Relaxed structures: P3121 IrGe4(10-11) on Fm-3m TaN(100)

1 cell of IrGe4(10-11) on 6 of TaN(100), with [1-210] along [011]; the film is strained by +0.0% and −1.5% in the plane and +0.4% along its normal. The learned potential PET-MAD placed the film on the substrate, for up to three pairs of terminations. DFT then relaxed up to 6 Å on each side of the interface, with the rest of the substrate held and the rest of the film rigid, and the same atoms of each slab alone.

The interface (36 Ge, 9 Ir, 36 N and 36 Ta atoms), relaxed in r2SCAN+rVV10:
117
Lattice="-6.2063 0 0 -3.1032 -9.3095 0 0 0 40.32" pbc="T T F"
N -6.484 -6.307 7.248
N -3.381 -6.307 7.248
N -6.484 -3.204 7.248
N -3.381 -3.204 7.248
N -3.381 -0.101 7.248
N -0.277 -0.101 7.248
Ta -8.037 -7.862 7.609
Ta -4.934 -7.862 7.609
Ta -4.934 -4.759 7.609
Ta -1.831 -4.759 7.609
Ta -4.934 -1.655 7.609
Ta -1.831 -1.655 7.609
Ta -6.444 -6.285 9.534
Ta -3.341 -6.285 9.534
Ta -6.444 -3.182 9.534
Ta -3.341 -3.182 9.534
Ta -3.341 -0.079 9.534
Ta -0.238 -0.079 9.534
N -7.995 -7.833 9.785
N -4.892 -7.833 9.785
N -4.892 -4.73 9.785
N -1.789 -4.73 9.785
N -4.892 -1.627 9.785
N -1.789 -1.627 9.785
N -6.507 -6.299 11.789
N -3.404 -6.299 11.789
N -6.507 -3.196 11.789
N -3.404 -3.196 11.789
N -3.404 -0.093 11.789
N -0.301 -0.093 11.789
Ta -8.05 -7.848 12
Ta -4.947 -7.848 12
Ta -4.947 -4.745 12
Ta -1.844 -4.745 12
Ta -4.947 -1.641 12
Ta -1.844 -1.641 12
Ta -6.243 -6.289 13.982
Ta -3.468 -6.268 14.048
Ta -3.153 -3.175 13.976
Ta -0.047 -0.066 13.982
N -7.968 -7.643 14.133
Ta -6.561 -3.183 14.123
N -1.753 -1.44 14.111
Ta -3.442 -0.036 14.087
N -4.837 -7.976 14.22
N -1.745 -4.908 14.171
N -4.859 -4.56 14.165
N -4.838 -1.773 14.16
N -6.442 -6.252 16.212
N -3.295 -3.08 16.171
N -0.189 -0.05 16.206
Ta -7.932 -7.877 16.273
N -3.353 -6.403 16.262
Ta -4.772 -4.756 16.338
Ta -1.946 -4.762 16.326
Ta -1.636 -1.665 16.28
N -3.374 -0.242 16.279
Ta -4.972 -7.924 16.44
N -6.496 -3.394 16.379
Ta -5.011 -1.77 16.351
N -8.01 -7.767 18.447
N -1.766 -4.87 18.381
Ta -3.474 -3.232 18.389
N -1.798 -1.758 18.363
N -4.815 -1.431 18.419
Ta -0.253 -0.032 18.386
Ta -6.309 -6.463 18.46
N -4.907 -4.87 18.53
Ta -6.257 -9.306 18.568
N -4.666 -7.739 18.589
Ta -6.257 -3.121 18.671
Ta -3.314 -6.232 19.061
Ge -2.461 -4.066 20.738
Ge -4.397 -2.261 20.848
Ge -1.068 -0.82 20.883
Ge -8.56 -8.436 21.121
Ge -5.734 -7.025 21.172
Ir -3.296 -6.224 21.527
Ir -6.58 -3.101 21.541
Ir -3.313 -0.155 21.563
Ge -7.228 -5.496 22.524
Ge -4.635 -4.411 22.592
Ge -2.553 -2.35 22.784
Ge -5.043 -9.162 23.713
Ge -7.82 -9.279 23.821
Ge -3.221 -7.328 23.787
Ge -6.187 -2.03 23.837
Ge -5.692 -6.961 24.971
Ge -7.61 -5.084 25.031
Ge -4.232 -3.962 25.07
Ge -2.433 -2.186 25.425
Ir -6.393 -9.233 25.951
Ir -3.48 -6.182 26.03
Ir -6.395 -3.134 26.108
Ge -5.547 -0.843 26.635
Ge -4.239 -8.392 26.998
Ge -7.6 -7.276 26.982
Ge -5.687 -5.367 27.118
Ge -3.092 -1.016 28.233
Ge -3.172 -5.039 28.259
Ge -4.953 -3.033 28.275
Ge -1.584 -3.039 28.268
Ge -5.664 -0.601 29.369
Ge -4.481 -8.106 29.512
Ge -7.36 -6.972 29.556
Ge -5.637 -5.204 30.146
Ir -6.58 -9.207 30.427
Ir -6.381 -2.853 30.401
Ir -3.341 -6.142 30.462
Ge -2.358 -3.941 31.085
Ge -4.137 -2.178 31.221
Ge -1.215 -0.73 31.452
Ge -8.545 -8.212 31.78
Ge -5.004 -6.189 32.494
Ge -6.063 -8.533 32.947
Ge -6.474 -4.021 32.861
Ge -2.492 -5.877 32.983

The strained slab of P3121 IrGe4(10-11) alone (36 Ge and 9 Ir atoms), relaxed in r2SCAN+rVV10:
45
Lattice="-6.2063 0 0 -3.1032 -9.3095 0 0 0 25.6" pbc="T T F"
Ge -2.453 -4.056 6.592
Ge -4.448 -2.156 6.79
Ge -1.053 -0.763 6.927
Ge -8.48 -8.281 7.077
Ge -5.528 -7.1 7.729
Ir -3.276 -6.173 7.661
Ir -6.599 -3.02 7.679
Ir -3.299 -0.094 7.728
Ge -7.255 -5.356 8.501
Ge -4.548 -4.243 8.56
Ge -2.61 -2.342 8.721
Ge -7.801 -9.237 9.842
Ge -4.99 -9.191 9.819
Ge -3.191 -7.253 9.844
Ge -6.188 -1.963 9.882
Ge -5.684 -6.886 10.951
Ge -7.604 -5.009 11.043
Ge -4.243 -3.891 11.081
Ge -2.45 -2.139 11.425
Ir -6.396 -9.149 11.981
Ir -3.483 -6.098 12.06
Ir -6.398 -3.05 12.139
Ge -5.55 -0.759 12.666
Ge -4.242 -8.308 13.028
Ge -7.603 -7.192 13.012
Ge -5.69 -5.283 13.148
Ge -3.175 -4.955 14.289
Ge -1.587 -2.955 14.299
Ge -4.956 -2.949 14.305
Ge -3.095 -0.931 14.263
Ge -5.667 -0.517 15.399
Ge -4.484 -8.022 15.542
Ge -7.363 -6.888 15.587
Ge -5.64 -5.12 16.177
Ir -6.384 -2.769 16.431
Ir -6.583 -9.123 16.457
Ir -3.344 -6.058 16.492
Ge -2.361 -3.857 17.115
Ge -4.141 -2.094 17.251
Ge -1.219 -0.646 17.483
Ge -8.548 -8.128 17.811
Ge -5.008 -6.104 18.524
Ge -6.477 -3.937 18.892
Ge -6.066 -8.449 18.977
Ge -2.495 -5.792 19.014

The interface (36 Ge, 9 Ir, 36 N and 36 Ta atoms), relaxed in r2SCAN+rVV10:
117
Lattice="-6.2063 0 0 -3.1032 -9.3095 0 0 0 40.32" pbc="T T F"
N -6.484 -6.307 7.206
N -3.381 -6.307 7.206
N -6.484 -3.204 7.206
N -3.381 -3.204 7.206
N -3.381 -0.101 7.206
N -0.277 -0.101 7.206
Ta -8.037 -7.862 7.568
Ta -4.934 -7.862 7.568
Ta -4.934 -4.759 7.568
Ta -1.831 -4.759 7.568
Ta -4.934 -1.655 7.568
Ta -1.831 -1.655 7.568
Ta -6.444 -6.285 9.493
Ta -3.341 -6.285 9.493
Ta -6.444 -3.182 9.493
Ta -3.341 -3.182 9.493
Ta -3.341 -0.079 9.493
Ta -0.238 -0.079 9.493
N -7.995 -7.833 9.744
N -4.892 -7.833 9.744
N -4.892 -4.73 9.744
N -1.789 -4.73 9.744
N -4.892 -1.627 9.744
N -1.789 -1.627 9.744
N -6.507 -6.299 11.748
N -3.404 -6.299 11.748
N -6.507 -3.196 11.748
N -3.404 -3.196 11.748
N -3.404 -0.093 11.748
N -0.301 -0.093 11.748
Ta -8.05 -7.848 11.959
Ta -4.947 -7.848 11.959
Ta -4.947 -4.745 11.959
Ta -1.844 -4.745 11.959
Ta -4.947 -1.641 11.959
Ta -1.844 -1.641 11.959
Ta -6.611 -6.203 13.972
Ta -3.193 -6.211 13.95
Ta -6.286 -3.195 13.961
Ta -3.493 -3.161 13.97
Ta -3.203 -0.05 13.96
Ta -0.383 -0.033 13.982
N -7.989 -7.919 14.144
N -4.907 -7.61 14.067
N -1.762 -1.775 14.078
N -4.881 -4.839 14.235
N -1.794 -4.543 14.239
N -4.908 -1.463 14.157
N -6.479 -9.258 16.107
Ta -4.833 -7.871 16.191
N -6.409 -6.3 16.237
N -3.333 -6.258 16.221
N -3.301 -3.173 16.237
Ta -1.895 -1.521 16.205
N -0.24 -0.134 16.18
N -6.454 -3.119 16.266
Ta -8.058 -7.848 16.387
Ta -4.851 -1.572 16.394
Ta -4.869 -4.696 16.48
Ta -1.763 -4.744 16.479
N -4.928 -7.838 18.276
N -1.811 -1.595 18.285
Ta -3.392 -0.099 18.335
Ta -6.618 -6.246 18.437
Ta -3.499 -3.168 18.405
Ta -0.083 -0.035 18.427
Ta -3.503 -6.131 18.493
Ta -6.586 -3.269 18.503
N -8.068 -7.743 18.597
N -4.992 -1.686 18.622
N -5.055 -4.707 18.794
N -1.954 -4.694 18.795
Ge -4.2 -6.904 20.977
Ge -1.193 -2.382 21.014
Ge -2.917 -0.099 20.989
Ge -3.246 -9.254 21.159
Ge -6.707 -6.861 21.736
Ge -5.302 -3.738 22.405
Ge -2.357 -5.166 22.477
Ge -3.476 -2.096 22.601
Ir -7.55 -9.072 23.02
Ir -4.627 -5.999 23.226
Ir -1.295 -3.06 23.407
Ge -0.543 -0.691 23.73
Ge -5.429 -8.208 24.137
Ge -2.521 -7.185 24.187
Ge -6.783 -5.337 24.381
Ge -4.286 -0.867 25.383
Ge -4.216 -4.895 25.481
Ge -6.02 -2.903 25.461
Ge -2.703 -2.866 25.466
Ge -0.613 -0.564 26.564
Ge -5.627 -7.964 26.697
Ge -8.463 -6.845 26.68
Ge -6.669 -5.086 27.05
Ir -1.313 -2.799 27.573
Ir -7.709 -9.058 27.652
Ir -4.418 -6.01 27.73
Ge -3.562 -3.717 28.284
Ge -5.372 -1.955 28.635
Ge -2.514 -0.833 28.64
Ge -3.698 -8.262 28.778
Ge -7.327 -3.909 29.839
Ge -7.416 -7.899 29.865
Ge -5.831 -5.934 29.856
Ge -2.962 -5.949 29.865
Ge -3.719 -3.471 30.95
Ge -5.669 -1.595 31.147
Ge -2.153 -0.473 31.203
Ge -3.52 -8.037 31.914
Ir -4.409 -5.736 31.905
Ir -7.486 -9 32.027
Ir -1.528 -2.82 31.994
Ge -6.505 -6.861 32.605
Ge -2.168 -5.106 32.734
Ge -5.544 -3.679 32.884
Ge -3.57 -1.78 33.13

The strained slab of P3121 IrGe4(10-11) alone (36 Ge and 9 Ir atoms), relaxed in r2SCAN+rVV10:
45
Lattice="-6.2063 0 0 -3.1032 -9.3095 0 0 0 25.6" pbc="T T F"
Ge -6.816 -9.158 6.563
Ge -4.136 -6.408 6.558
Ge -1.33 -1.601 6.848
Ge -3.089 -8.714 7.095
Ge -6.581 -6.826 7.791
Ge -2.352 -5.019 8.128
Ge -5.276 -3.529 8.332
Ge -3.527 -1.78 8.46
Ir -7.582 -8.873 9.089
Ir -4.618 -5.808 9.121
Ir -1.329 -2.842 9.13
Ge -0.58 -0.484 9.416
Ge -5.403 -8.04 10.043
Ge -2.54 -6.926 10.062
Ge -6.813 -5.094 10.174
Ge -4.222 -4.69 11.341
Ge -6.082 -2.674 11.276
Ge -2.704 -2.667 11.294
Ge -4.297 -0.674 11.3
Ge -0.626 -0.36 12.448
Ge -5.64 -7.76 12.581
Ge -2.269 -6.641 12.564
Ge -6.681 -4.882 12.933
Ir -7.722 -8.854 13.535
Ir -1.326 -2.595 13.456
Ir -4.431 -5.806 13.614
Ge -3.575 -3.513 14.168
Ge -5.385 -1.751 14.519
Ge -2.527 -0.629 14.524
Ge -3.711 -8.058 14.661
Ge -7.429 -7.695 15.749
Ge -5.844 -5.729 15.739
Ge -2.975 -5.745 15.749
Ge -7.34 -3.705 15.723
Ge -3.732 -3.267 16.833
Ge -5.682 -1.391 17.03
Ge -2.166 -0.269 17.086
Ge -3.533 -7.833 17.798
Ir -4.421 -5.532 17.789
Ir -7.499 -8.796 17.91
Ir -1.541 -2.616 17.878
Ge -6.518 -6.657 18.489
Ge -2.181 -4.902 18.617
Ge -5.557 -3.475 18.768
Ge -3.583 -1.576 19.014
